Relaxed crystal structures

ScHfC (Pnma), relaxed in r2SCAN:
{"group": "Pnma", "cell": {"a": 11.089, "b": 3.36, "c": 5.411}, "sites": [["Hf", "4c", 0.2126, 0.25, 0.2039], ["Sc", "4c", 0.0335, 0.25, 0.7632], ["C", "4c", 0.3643, 0.25, 0.4832]]}

YScC (F-43m), relaxed in r2SCAN:
{"group": "F-43m", "cell": {"a": 9.953}, "sites": [["Sc", "16e", 0.8899, 0.8899, 0.8899], ["Y", "16e", 0.3685, 0.3685, 0.3685], ["C", "16e", 0.1197, 0.1197, 0.1197]]}

ScZrC (Imma), relaxed in r2SCAN:
{"group": "Imma", "cell": {"a": 6.678, "b": 6.626, "c": 9.436}, "sites": [["Sc", "8h", 0, 0.0121, 0.2536], ["Zr", "8i", 0.236, 0.25, 0.4894], ["C", "4b", 0, 0, 0.5], ["C", "4c", 0.25, 0.25, 0.25]]}

ScZrC (R-3m), relaxed in r2SCAN:
{"group": "R-3m", "cell": {"a": 6.662, "c": 32.661}, "sites": [["Sc", "18h", 0.8437, 0.1563, 0.0427], ["Sc", "6c", 0, 0, 0.1216], ["Zr", "18h", 0.4913, 0.5087, 0.1246], ["Zr", "6c", 0, 0, 0.3787], ["C", "3a", 0, 0, 0], ["C", "3b", 0, 0, 0.5], ["C", "18h", 0.1702, 0.8298, 0.0831]]}

ScTiC (R-3m), relaxed in r2SCAN:
{"group": "R-3m", "cell": {"a": 6.396, "c": 31.175}, "sites": [["Sc", "18h", 0.8389, 0.1611, 0.0434], ["Sc", "6c", 0, 0, 0.1267], ["Ti", "18h", 0.4846, 0.5154, 0.1256], ["Ti", "6c", 0, 0, 0.3833], ["C", "3a", 0, 0, 0], ["C", "3b", 0, 0, 0.5], ["C", "18h", 0.1746, 0.8254, 0.0855]]}

LuScC (R3), relaxed in r2SCAN:
{"group": "R3", "cell": {"a": 9.016, "c": 16.746}, "sites": [["Sc", "9b", 0.5573, 0.8464, 0.2535], ["Sc", "9b", 0.4436, 0.1544, 0.741], ["Sc", "3a", 0, 0, 0.2569], ["Lu", "9b", 0.4136, 0.131, 0.2512], ["Lu", "9b", 0.5816, 0.8679, 0.7427], ["Lu", "3a", 0, 0, 0.7431], ["C", "9b", 0.4248, 0.1398, -0.0009], ["C", "9b", 0.5706, 0.8582, -0.0047], ["C", "3a", 0, 0, 0.4978]]}

YScC (R3), relaxed in r2SCAN:
{"group": "R3", "cell": {"a": 9.242, "c": 17.513}, "sites": [["Y", "9b", 0.5676, 0.8534, 0.253], ["Y", "9b", 0.4308, 0.145, 0.7492], ["Y", "3a", 0, 0, 0.2559], ["Sc", "9b", 0.4186, 0.1369, 0.2663], ["Sc", "9b", 0.5854, 0.8637, 0.7371], ["Sc", "3a", 0, 0, 0.7346], ["C", "9b", 0.4209, 0.1444, 0.0024], ["C", "9b", 0.5884, 0.8605, 0.0012], ["C", "3a", 0, 0, 0.5003]]}

ScTaC (R-3m), relaxed in r2SCAN:
{"group": "R-3m", "cell": {"a": 6.343, "c": 31.555}, "sites": [["Sc", "18h", 0.8392, 0.1608, 0.0426], ["Sc", "6c", 0, 0, 0.1256], ["Ta", "18h", 0.4962, 0.5038, 0.1252], ["Ta", "6c", 0, 0, 0.3818], ["C", "3a", 0, 0, 0], ["C", "3b", 0, 0, 0.5], ["C", "18h", 0.1741, 0.8259, 0.0852]]}

LuScC (C2/m), relaxed in r2SCAN:
{"group": "C2/m", "cell": {"a": 11.573, "b": 3.419, "c": 5.905, "beta": 100.48}, "sites": [["Lu", "4i", 0.1339, 0, 0.3739], ["Sc", "4i", 0.3561, 0, 0.12], ["C", "4i", 0.2488, 0, 0.7554]]}

LuScC (F-43m), relaxed in r2SCAN:
{"group": "F-43m", "cell": {"a": 9.72}, "sites": [["Sc", "16e", 0.8863, 0.8863, 0.8863], ["Lu", "16e", 0.3689, 0.3689, 0.3689], ["C", "16e", 0.1223, 0.1223, 0.1223]]}

LuScC (R-3m), relaxed in r2SCAN:
{"group": "R-3m", "cell": {"a": 6.87, "c": 33.63}, "sites": [["Lu", "18h", 0.8415, 0.1585, 0.0437], ["Lu", "6c", 0, 0, 0.1242], ["Sc", "18h", 0.485, 0.515, 0.124], ["Sc", "6c", 0, 0, 0.3825], ["C", "3a", 0, 0, 0], ["C", "3b", 0, 0, 0.5], ["C", "18h", 0.1699, 0.8301, 0.0845]]}

ScZrC (Pmmn), relaxed in r2SCAN:
{"group": "Pmmn", "origin": 2, "cell": {"a": 3.341, "b": 4.689, "c": 6.674}, "sites": [["Sc", "2a", 0.25, 0.25, 0.1389], ["Zr", "2a", 0.25, 0.25, 0.6077], ["C", "2b", 0.25, 0.75, 0.6283]]}

ScTiC (Pmmn), relaxed in r2SCAN:
{"group": "Pmmn", "origin": 2, "cell": {"a": 3.235, "b": 4.296, "c": 6.575}, "sites": [["Sc", "2a", 0.25, 0.25, 0.1436], ["Ti", "2a", 0.25, 0.25, 0.5943], ["C", "2b", 0.25, 0.75, 0.6174]]}

ScZrC (P4/nmm), relaxed in r2SCAN:
{"group": "P4/nmm", "origin": 2, "cell": {"a": 3.348, "c": 9.127}, "sites": [["Zr", "2c", 0.25, 0.25, 0.1215], ["C", "2c", 0.25, 0.25, 0.8694], ["Sc", "2c", 0.25, 0.25, 0.6218]]}

ScZrC (R3), relaxed in r2SCAN:
{"group": "R3", "cell": {"a": 8.808, "c": 16.296}, "sites": [["Zr", "9b", 0.5628, 0.8509, 0.253], ["Zr", "9b", 0.4376, 0.1479, 0.7423], ["Zr", "3a", 0, 0, 0.2503], ["Sc", "9b", 0.4185, 0.1367, 0.2529], ["Sc", "9b", 0.5823, 0.8651, 0.7422], ["Sc", "3a", 0, 0, 0.7445], ["C", "9b", 0.427, 0.1429, -0.0009], ["C", "9b", 0.5713, 0.857, -0.0039], ["C", "3a", 0, 0, 0.4983]]}
